Relaxed crystal structures

La2CoMnO6 (C2/m), relaxed in r2SCAN:
{"group": "C2/m", "cell": {"a": 9.482, "b": 5.439, "c": 5.55, "beta": 125.4}, "sites": [["La", "4i", 0.2504, 0, 0.7464], ["Co", "2a", 0, 0, 0], ["Mn", "2d", 0, 0.5, 0.5], ["O", "4i", 0.2592, 0, 0.1889], ["O", "8j", 0.0383, 0.2557, 0.2971]]}

La2MnPdO6 (R-3), relaxed in r2SCAN:
{"group": "R-3", "cell": {"a": 5.703, "c": 13.247}, "sites": [["La", "6c", 0, 0, 0.2476], ["Mn", "3a", 0, 0, 0], ["Pd", "3b", 0, 0, 0.5], ["O", "18f", 0.0711, 0.3054, 0.0818]]}

La2MnGaO6 (C2/m), relaxed in r2SCAN:
{"group": "C2/m", "cell": {"a": 9.654, "b": 5.431, "c": 5.494, "beta": 123.35}, "sites": [["La", "4i", 0.2526, 0, 0.7605], ["Mn", "2a", 0, 0, 0], ["Ga", "2d", 0, 0.5, 0.5], ["O", "4i", 0.2656, 0, 0.3442], ["O", "8j", 0.0436, 0.2463, 0.7994]]}

La2MnCrO6 (C2/m), relaxed in r2SCAN:
{"group": "C2/m", "cell": {"a": 9.715, "b": 5.388, "c": 5.452, "beta": 123.23}, "sites": [["La", "4i", 0.2516, 0, 0.7588], ["Mn", "2a", 0, 0, 0], ["Cr", "2d", 0, 0.5, 0.5], ["O", "4i", 0.2618, 0, 0.3375], ["O", "8j", 0.0416, 0.2472, 0.7962]]}

La2MnRhO6 (C2/m), relaxed in r2SCAN:
{"group": "C2/m", "cell": {"a": 9.72, "b": 5.412, "c": 5.554, "beta": 122.99}, "sites": [["La", "4i", 0.2519, 0, 0.7605], ["Mn", "2a", 0, 0, 0], ["Rh", "2d", 0, 0.5, 0.5], ["O", "4i", 0.2521, 0, 0.3365], ["O", "8j", 0.0516, 0.2464, 0.8114]]}

LaLuMn2O6 (R3), relaxed in r2SCAN:
{"group": "R3", "cell": {"a": 5.478, "c": 13.441}, "sites": [["La", "3a", 0, 0, 0.262], ["Lu", "3a", 0, 0, 0.784], ["Mn", "3a", 0, 0, 0.0081], ["Mn", "3a", 0, 0, 0.505], ["O", "9b", 0.0635, 0.3315, 0.0871], ["O", "9b", 0.9093, 0.683, 0.9157]]}

LaBiMn2O6 (R3), relaxed in r2SCAN:
{"group": "R3", "cell": {"a": 5.581, "c": 13.416}, "sites": [["La", "3a", 0, 0, 0.268], ["Bi", "3a", 0, 0, 0.7892], ["Mn", "3a", 0, 0, 0.0164], ["Mn", "3a", 0, 0, 0.5134], ["O", "9b", 0.0968, 0.3271, 0.0952], ["O", "9b", 0.9115, 0.6899, 0.9226]]}

LaBiMn2O6 (R3), relaxed in PBE0:
{"group": "R3", "cell": {"a": 5.634, "c": 13.24}, "sites": [["La", "3a", 0, 0, 0.268], ["Bi", "3a", 0, 0, 0.7918], ["Mn", "3a", 0, 0, 0.0183], ["Mn", "3a", 0, 0, 0.5183], ["O", "9b", 0.083, 0.3117, 0.0964], ["O", "9b", 0.9277, 0.7043, 0.9259]]}

La2MnPtO6 (R-3), relaxed in r2SCAN:
{"group": "R-3", "cell": {"a": 5.734, "c": 13.383}, "sites": [["La", "6c", 0, 0, 0.249], ["Pt", "3a", 0, 0, 0], ["Mn", "3b", 0, 0, 0.5], ["O", "18f", 0.0834, 0.3318, 0.083]]}
